Relaxed structures: amorphous Zn55Ga34Hf11 oxide

A learned potential made each cell by melting and quenching, and DFT then relaxed it at 0 K.

A cell of the glass, with its volume free (Ga14Hf5O55Zn24), relaxed in r2SCAN+rVV10:
98
Lattice="10.6254 0 0 0 10.6254 0 0 0 10.6254" pbc="T T T"
O 6.411 2.676 0.099
O 2.536 5.025 0.21
Zn 3.018 0.713 0.322
Zn 4.414 5.196 0.253
Zn 10.491 0.375 0.372
O 7.08 9.367 0.372
Hf 8.487 3.133 0.508
O 2.083 8.122 0.497
O 8.783 1.178 0.68
O 5.051 7.084 0.716
O 0.255 6.314 0.824
O 4.338 10.004 0.815
O 10.564 3.373 1.072
O 1.414 0.135 1.467
O 3.663 2.121 1.491
O 7.957 6.665 1.499
Zn 2.194 6.364 1.656
Ga 7.194 8.274 1.875
Hf 5.494 2.804 1.97
O 4.978 4.687 2.107
Ga 9.652 6.662 2.104
O 7.601 3.539 2.193
Zn 7.946 0.497 2.301
Zn 1.497 8.975 2.404
Zn 4.753 6.528 2.622
Zn 4.282 9.337 2.593
Zn 2.397 1.231 2.755
Zn 0.533 3.958 2.799
O 8.399 9.324 2.808
O 6.235 1.146 2.964
O 3 7.754 3.004
O 2.146 5.094 3.218
O 5.845 8.306 3.157
O 10.544 7.804 3.291
Zn 7.805 4.799 3.541
O 9.83 5.262 3.45
O 3.669 0.086 3.875
O 9.378 0.76 3.916
O 1.474 2.517 3.908
Ga 9.785 9.445 4.056
O 4.639 2.898 4.19
Ga 2.904 3.714 4.207
O 1.055 10.007 4.29
O 7.735 6.458 4.527
Ga 5.2 1.09 4.601
O 4.806 6.287 4.676
Zn 2.721 6.664 4.73
Ga 6.234 7.468 4.785
Zn 0.463 1.211 4.981
O 7.955 3.423 4.967
Ga 8.285 1.639 5.088
Hf 9.815 6.53 5.106
Ga 2.681 10.087 5.433
Zn 5.024 4.566 5.584
O 9.35 8.454 5.641
O 6.764 0.815 5.653
O 3.071 4.533 5.818
O 1.029 6.546 5.831
O 2.938 8.402 6.146
O 4.282 0.386 6.282
O 9.702 1.758 6.396
O 6.188 8.412 6.357
O 1.682 0.726 6.612
Ga 7.985 4.014 6.7
O 9.165 5.428 6.725
O 6.21 4.362 6.996
Zn 8.054 8.377 7.034
Zn 6.139 10.342 7.157
Zn 4.463 7.856 7.311
Ga 1.688 7.27 7.399
Zn 0.391 2.463 7.567
Zn 2.884 4.582 7.76
Ga 3.843 1.245 7.868
O 3.242 6.47 8.017
Zn 8.774 1.109 8.137
O 7.895 2.813 8.192
O 4.015 3.04 8.185
O 7.979 10.02 8.197
Ga 1.224 10.513 8.231
O 0.98 8.735 8.326
O 1.27 3.731 8.503
O 5.596 0.995 8.642
Zn 9.203 5.947 8.61
Hf 5.939 3.255 8.775
O 7.979 7.419 8.818
O 0.511 6.355 8.873
O 10.564 0.966 9.011
O 5.141 8.599 8.96
O 2.788 0.374 9.09
O 5.775 5.068 9.545
Zn 6.181 6.966 9.657
Ga 8.364 9.029 9.747
O 9.212 4.506 9.85
Ga 0.629 7.821 10.063
Zn 5.666 10.319 10.064
Hf 0.696 4.61 10.217
Zn 3.833 8.332 10.422
O 9.97 9.05 10.588

A cell of the glass, with its volume free (Ga16Hf5O58Zn24), relaxed in r2SCAN+rVV10:
103
Lattice="10.792 0 0 0 10.792 0 0 0 10.792" pbc="T T T"
Zn 10.102 2.527 0.026
Hf 5.076 6.413 0.061
O 1.036 3.816 0.309
Ga 1.719 7.52 0.329
O 4.391 4.589 0.529
O 0.302 6.293 0.536
Zn 0.585 10.599 0.592
O 7.254 0.203 0.79
O 3.479 2.056 0.792
O 8.728 3.657 0.763
Zn 6.095 9.476 0.881
Zn 7.132 2.048 0.951
O 6.876 6.092 0.986
O 9.798 8.971 0.96
O 9.87 0.958 1.156
O 4.221 10.11 1.186
Ga 8.621 10.203 1.727
Zn 9.937 7.208 1.884
Zn 1.381 4.721 1.979
O 4.649 7.177 2.027
Ga 3.327 0.698 2.108
Zn 4.64 3.433 2.102
O 1.995 7.866 2.114
Ga 3.644 8.702 2.191
O 1.544 0.089 2.307
O 7.294 8.744 2.256
O 6.579 3.193 2.445
Ga 8.255 4.027 2.535
Ga 7.122 6.933 2.649
Zn 10.653 1.394 2.832
O 8.704 5.827 2.849
O 3.212 4.582 3.103
Zn 1.103 9.209 3.349
O 4.033 1.884 3.382
Ga 4.167 6.105 3.493
O 9.147 10.711 3.55
O 9.283 2.889 3.624
O 0.484 5.063 3.644
O 10.299 8.128 3.579
O 3.554 9.592 3.756
O 5.937 6.071 4.026
O 1.071 2.182 4.1
Zn 2.819 3.062 4.459
Ga 9.005 9.122 4.49
Zn 9.585 6.3 4.611
O 7.922 7.637 4.613
O 3.054 6.968 4.728
Zn 8.496 1.496 4.821
Zn 5.156 1.666 4.914
Ga 10.648 3.465 4.934
Ga 1.57 5.864 4.956
O 6.797 0.81 5.125
Zn 1.007 0.728 5.419
O 1.29 9.617 5.369
Ga 6.458 7.041 5.542
Hf 3.338 8.963 5.614
O 1.717 4.175 5.767
O 9.519 4.693 5.804
O 0.337 6.896 5.812
O 5.312 8.378 6.028
O 4.063 0.014 6.098
O 10.074 1.827 6.053
Zn 6.009 10.185 6.075
O 4.058 2.748 6.255
O 9.251 9.35 6.346
O 7.167 6.138 6.942
O 1.723 1.507 7.071
Hf 0.312 8.433 7.051
O 7.085 3.398 7.238
Ga 8.418 4.675 7.234
O 4.009 5.467 7.197
Ga 2.819 4.034 7.309
Ga 3.534 1.297 7.408
O 2.403 8.363 7.415
Zn 5.692 4.715 7.523
Ga 8.329 10.021 7.891
O 6.54 10.643 7.904
Hf 10.713 1.475 8.052
O 0.253 10.176 8.131
Zn 2.902 6.665 8.286
Zn 7.165 1.827 8.367
O 1.65 5.076 8.405
O 8.855 0.868 8.535
O 0.077 7.212 8.68
O 3.751 0.132 8.847
O 3.299 2.88 8.826
Zn 7.394 7.011 8.8
O 10.35 3.268 8.917
Zn 2.108 10.006 8.912
O 8.827 5.384 8.95
O 8.378 8.59 8.985
Zn 5.225 9.793 9.086
O 6.082 5.603 9.292
Hf 0.05 5.23 9.499
O 0.998 1.214 9.918
Zn 10.079 8.577 9.888
O 6.575 2.731 9.987
Zn 4.769 3.171 10.092
O 5.681 8.323 10.124
O 3.168 6.944 10.193
Ga 2.194 2.537 10.36
Zn 7.493 4.609 10.378
O 1.292 9.125 10.381

A cell of the glass, with its volume free (Ga14Hf5O55Zn24), relaxed in r2SCAN+rVV10:
98
Lattice="10.6335 0 0 0 10.6335 0 0 0 10.6335" pbc="T T T"
O 6.875 1.09 0.006
O 6.954 4.123 0.064
Ga 9.913 4.85 0.062
Hf 4.879 4.533 0.318
O 3.022 5.315 0.259
O 8.66 6.348 0.298
O 3.756 8.191 0.332
Zn 0.697 1.792 0.376
O 9.804 2.926 0.411
O 9.478 9.886 0.453
Ga 5.585 7.719 0.596
Zn 7.547 9.961 0.663
Zn 2.768 9.788 0.957
O 0.426 5.564 1.242
O 4.207 0.459 1.255
Zn 7.409 5.158 1.74
O 5.678 6.156 1.699
O 1.795 2.649 1.813
Zn 2.021 4.636 1.812
O 6.412 8.864 1.956
O 4.518 3.753 2.078
Ga 10.333 9.816 2.104
Zn 3.58 2.061 2.281
O 1.444 9.199 2.301
Zn 10.028 6.719 2.371
O 9.248 8.481 2.742
O 7.658 3.498 2.845
Zn 5.235 10.238 2.921
O 9.961 0.706 3.094
O 2.716 6.044 3.145
Zn 4.593 5.547 3.207
Zn 0.496 2.243 3.273
O 8.307 6.109 3.28
O 3.976 8.934 3.639
O 4.824 1.431 3.679
Hf 7.456 8.09 3.653
Zn 6.167 2.833 3.841
O 10.543 3.994 3.769
Hf 2.261 7.991 3.785
Ga 8.781 4.404 3.982
O 0.418 6.868 4.086
O 6.896 10.028 4.205
Zn 8.47 0.553 4.263
Zn 1.241 5.17 4.535
O 5.333 4.49 4.64
O 1.684 1.558 4.722
O 6.157 7.198 4.933
Zn 3.572 1.256 5.109
O 0.969 9.198 5.187
O 7.329 1.839 5.33
O 8.595 8.352 5.4
Ga 10.301 7.859 5.464
Zn 4.626 8.381 5.516
Ga 0.787 0.294 5.744
O 8.231 4.409 5.748
O 2.923 7.356 5.664
Zn 6.192 0.295 5.867
Ga 4.047 4.22 5.913
O 2.276 4.452 5.905
Zn 6.642 5.532 5.965
O 9.604 0.628 6.092
O 4.309 10.346 6.132
O 4.118 2.478 6.58
Zn 1.515 2.821 6.607
Hf 8.624 2.586 6.761
O 10.383 3.483 6.778
Zn 7.307 8.032 6.844
O 0.225 6.815 6.9
Ga 1.948 7.419 7.205
O 1.693 0.961 7.291
O 5.099 4.983 7.271
Zn 9.604 5.329 7.293
O 7.211 10.018 7.336
O 5.281 8.046 7.425
O 7.808 6.342 7.549
Ga 8.952 10.449 7.73
Ga 3.228 10.596 7.653
Zn 5.259 3.006 8.017
O 2.16 9.104 8.035
O 7.146 2.964 8.114
Ga 4.668 6.517 8.185
O 2.851 6.493 8.514
O 9.876 9.107 8.487
O 9.116 1.451 8.552
Zn 5.865 9.432 8.688
O 4.545 0.171 8.918
O 9.185 4.454 9.062
Ga 0.852 9.509 9.339
Zn 7.483 5.788 9.36
O 4.563 2.862 9.844
O 5.508 6.225 9.795
Hf 8.097 2.59 9.928
O 6.848 8.571 10.062
Ga 2.467 6.967 10.32
O 0.864 7.872 10.263
Zn 9.353 8.05 10.254
O 1.531 0.224 10.391
Ga 5.015 1.154 10.398

A cell of the glass, with its volume free (Ga16Hf4O57Zn25), relaxed in r2SCAN+rVV10:
102
Lattice="10.6299 0 0 0 10.6299 0 0 0 10.6299" pbc="T T T"
O 4.226 8.38 0.071
Ga 6.856 1.05 0.351
O 8.651 0.599 0.485
O 1.084 0.829 0.458
Zn 8.541 6.609 0.465
Ga 2.623 2.255 0.61
Zn 0.714 4.75 0.648
Ga 6.043 8.329 0.642
Hf 5.707 4.181 0.652
Ga 1.207 9.642 0.939
Zn 4.001 10.277 0.857
Zn 3.596 6.877 1.045
O 5.963 10.208 0.962
O 10.093 3.268 1.217
O 7.848 8.225 1.179
O 10.086 5.995 1.53
O 6.535 2.419 1.559
Ga 8.715 9.721 1.571
O 2.059 3.694 1.652
O 7.228 5.372 1.686
O 3.591 1.356 2.008
O 10.441 9.138 2.081
O 2.628 9.559 2.119
Zn 8.908 4.455 2.163
O 5.359 7.557 2.349
O 4.634 4.45 2.366
O 2.41 6.568 2.499
Zn 0.45 7.183 2.658
Zn 0.33 2.699 2.886
Zn 4.949 2.459 3.04
Zn 7.68 1.618 3.089
Ga 6.554 6.367 3.151
O 8.235 10.452 3.236
Hf 2.821 4.635 3.355
O 0.944 1.024 3.583
O 8.775 3.138 3.597
Hf 2.88 0.223 3.76
Zn 6.153 9.055 3.784
Zn 10.137 10.342 3.751
Zn 3.43 7.617 3.921
O 0.895 4.303 3.962
O 7.628 7.679 3.972
O 4.906 10.533 4.068
O 3.528 3.007 4.39
O 6.358 2.227 4.498
O 6.231 5.151 4.546
O 0.073 7.367 4.536
O 2.416 9.077 4.676
O 5.04 7.779 5.035
Hf 7.555 3.79 5.094
O 8.928 5.324 5.053
O 3.152 5.824 5.059
Ga 8.943 7.177 5.149
Ga 10.52 4.403 5.474
O 10.52 9.95 5.604
Zn 5.567 0.853 5.662
Ga 1.034 8.463 5.703
O 2.647 0.941 5.84
O 10.257 2.643 5.949
Zn 4.978 5.783 5.894
Zn 0.753 1.108 5.956
Ga 3.299 2.645 6.184
Zn 2.092 5.914 6.694
Ga 5.215 8.355 6.741
O 8.132 0.589 6.754
O 9.067 8.029 6.79
O 4.866 2.175 7.103
O 7.752 3.638 7.075
O 0.209 5.175 7.113
O 5.575 10.099 7.083
O 2.425 3.898 7.208
O 6.522 7.059 7.245
Ga 9.443 9.867 7.194
O 1.44 7.686 7.302
Zn 9.146 2.102 7.441
O 4.836 4.983 7.725
O 0.022 0.485 7.937
O 4.044 7.632 7.977
Zn 6.073 3.46 8.055
Ga 7.011 10.624 8.1
Ga 7.941 7.601 8.34
Ga 0.852 3.873 8.385
Zn 8.583 4.615 8.761
Ga 5.262 6.454 8.833
O 8.232 9.415 8.758
Zn 4.427 1.393 8.863
Zn 0.498 7.018 8.946
O 9.841 3.114 8.98
Zn 1.504 0.664 9.058
Zn 3.35 4.306 9.138
Zn 2.982 8.707 9.143
O 6.438 1.328 9.209
O 9.185 6.447 9.208
O 1.926 2.628 9.438
O 3.292 0.043 9.518
O 1.435 5.305 9.551
O 6.917 4.238 9.684
O 6.633 7.246 9.814
O 1.256 8.523 10.088
O 4.331 2.857 10.347
O 4.419 5.596 10.375
Zn 10.043 1.859 10.563

A cell of the glass, with its volume free (Ga14Hf5O54Zn23), relaxed in r2SCAN+rVV10:
96
Lattice="10.5582 0 0 0 10.5582 0 0 0 10.5582" pbc="T T T"
Zn 3.289 4.701 0.022
O 4.959 5.707 0.033
Ga 6.422 4.644 0.179
O 9.678 6.905 0.186
Zn 4.951 0.232 0.29
Ga 2.553 9.437 0.338
O 9.174 9.901 0.301
Zn 2.701 1.909 0.513
O 1.72 5.647 0.56
O 0.782 1.779 0.935
O 9.708 4.22 0.949
O 7.446 5.99 1.05
Ga 7.68 1.913 1.097
Zn 7.482 9.332 1.178
O 1.483 8.398 1.295
O 6.492 0.51 1.419
O 6.532 3.316 1.393
O 3.473 3.39 1.385
O 3.223 0.236 1.526
Zn 10.137 8.615 1.526
Ga 9.209 5.761 1.867
Ga 10.354 2.898 2.048
Zn 2.269 6.772 1.99
Zn 5.919 6.81 2.034
O 8.854 1.87 2.534
O 4.119 7.122 2.512
O 6.953 8.329 2.651
O 10.095 7.022 2.834
Zn 2.663 3.579 3.035
Zn 6.763 3.978 3.268
O 10.143 9.561 3.292
Ga 3.164 0.052 3.35
Zn 6.19 0.964 3.386
O 0.746 3.483 3.488
O 8.571 4.801 3.473
Zn 9.292 0.558 3.937
O 5.989 5.684 3.893
O 4.899 10.198 3.93
O 2.056 6.645 3.959
O 2.967 1.751 4.204
O 5.92 2.602 4.305
Hf 0.572 8.114 4.287
Ga 6.458 8.952 4.29
O 2.282 9.348 4.346
Hf 4.15 6.437 4.407
O 3.527 4.409 4.596
O 7.468 0.015 4.713
Zn 7.772 6.149 4.676
Zn 9.985 4.445 4.755
Zn 1.28 2.155 5.169
O 10.16 1.357 5.45
O 7.723 7.894 5.35
O 5.121 8.037 5.353
Hf 4.356 2.771 5.523
Zn 1.734 5.512 5.587
O 10.453 6.402 5.557
Zn 3.809 9.435 5.679
O 0.772 3.917 6.141
O 0.087 8.953 6.101
Zn 8.782 9.364 6.106
O 3.254 6.409 6.336
O 8.265 5.05 6.365
Zn 6.811 0.822 6.529
O 4.912 1.057 6.556
O 5.292 4.089 6.916
O 2.695 2.395 6.982
Zn 6.532 7.837 6.981
Zn 9.56 1.769 7.181
Ga 9.607 6.126 7.174
O 7.728 2.338 7.282
O 2.855 9.991 7.255
Ga 7.109 4.052 7.405
O 7.249 9.678 7.364
Ga 4.192 5.514 7.626
Hf 1.053 9.353 7.833
Ga 3.609 1.021 7.91
Ga 1.467 3.649 7.867
O 5.521 6.695 8.099
O 8.616 7.36 8.132
O 9.87 10.465 8.197
O 10.521 5.136 8.542
O 2.863 4.658 8.634
O 0.235 2.459 8.666
O 1.217 7.644 8.657
Zn 8.294 9.36 8.947
O 7.547 4.745 9.199
O 3.999 1.44 9.63
Zn 9.415 3.791 9.615
O 1.483 10.351 9.654
Ga 0.68 6.377 9.844
Ga 8.057 6.738 9.828
Zn 5.142 7.545 9.795
Hf 10.304 0.851 10.036
O 8.591 1.995 10.098
O 7.012 8.285 10.107
O 4.202 9.1 10.198

A cell of the glass, with its volume free (Ga14Hf5O54Zn23), relaxed in r2SCAN+rVV10:
96
Lattice="10.6178 0 0 0 10.6178 0 0 0 10.6178" pbc="T T T"
Zn 6.355 9.371 0.025
O 3.232 10.067 0.01
O 9.901 7.115 0.196
Zn 7.896 1.034 0.274
Hf 2.51 3.712 0.345
O 8.165 9.547 0.572
O 6.818 5.841 0.683
O 5.966 0.6 0.833
Ga 8.675 5.991 1.042
Zn 0.738 8.033 1.007
O 5.117 8.19 0.956
Zn 9.825 3.463 1.135
O 3.555 2.143 1.151
O 3.338 5.152 1.484
O 8.568 2.151 1.609
O 1.048 3.531 1.654
Zn 3.618 9.205 1.764
O 1.226 0.428 1.992
Ga 6.222 7.058 1.955
O 2.35 7.803 2.025
O 8.02 7.201 2.439
Zn 8.34 9.131 2.417
O 9.368 4.955 2.464
Ga 2.675 1.398 2.619
Zn 5.803 0.332 2.84
O 10.471 8.452 2.775
Hf 3.219 6.371 3.032
O 3.854 0.022 3.082
O 6.457 9.144 3.339
Ga 0.286 10.144 3.282
Ga 8.613 1.75 3.398
O 5.214 6.547 3.41
O 9.126 10.601 3.471
Zn 0.954 3.756 3.554
Zn 9.432 7.263 3.874
O 6.88 1.416 4.016
O 2.312 2.414 4.089
O 9.844 2.906 4.22
Ga 8.893 4.527 4.219
O 2.156 5.219 4.329
O 3.583 8.089 4.626
Ga 5.557 8.142 4.665
Zn 3.15 9.928 4.847
O 7.251 4.211 4.9
O 1.133 10.497 4.913
Zn 7.621 9.988 5.138
O 9.864 5.846 5.156
O 8.418 8.136 5.334
Zn 6.319 2.552 5.44
Ga 1.944 1.664 5.775
Zn 3.317 4.346 5.77
O 5.777 9.691 5.855
O 3.555 0.818 6.04
Zn 0.956 5.456 6.137
O 8.866 0.393 6.18
Zn 6.373 5.333 6.152
O 5.638 7.086 6.234
Ga 10.518 10.346 6.409
O 4.998 3.811 6.471
O 1.696 3.423 6.569
Zn 3.683 7.544 6.567
O 2.773 5.907 6.924
Hf 9.174 7.227 6.954
O 0.119 8.653 7.076
O 6.289 1.582 7.171
O 0.86 1.093 7.257
Hf 4.837 10.555 7.384
O 7.705 5.805 7.598
O 3.28 9.117 7.631
Zn 8.189 1.393 7.674
O 10.499 5.906 7.696
O 9.315 3.082 7.894
Zn 6.378 7.624 8.082
Ga 5.235 2.969 8.191
Hf 0.64 2.889 8.264
Zn 1.515 8.641 8.432
O 8.301 8.256 8.463
Ga 8.279 4.396 8.696
Ga 3.111 5.715 8.747
O 4.354 1.434 8.846
O 5.662 9.373 8.862
O 4.833 6.641 8.952
O 6.658 3.641 9.168
O 8.824 0.579 9.279
O 1.523 4.538 9.315
O 4.033 4.118 9.396
Zn 0.239 6.029 9.579
O 2.189 7.163 9.562
Ga 9.198 9.377 9.643
Zn 3.948 8.303 9.709
O 1.382 2.078 9.92
Zn 5.645 5.159 10.027
O 0.428 9.372 9.993
O 9.251 4.645 10.263
Zn 1.347 0.317 10.602
Ga 4.362 0.931 10.596
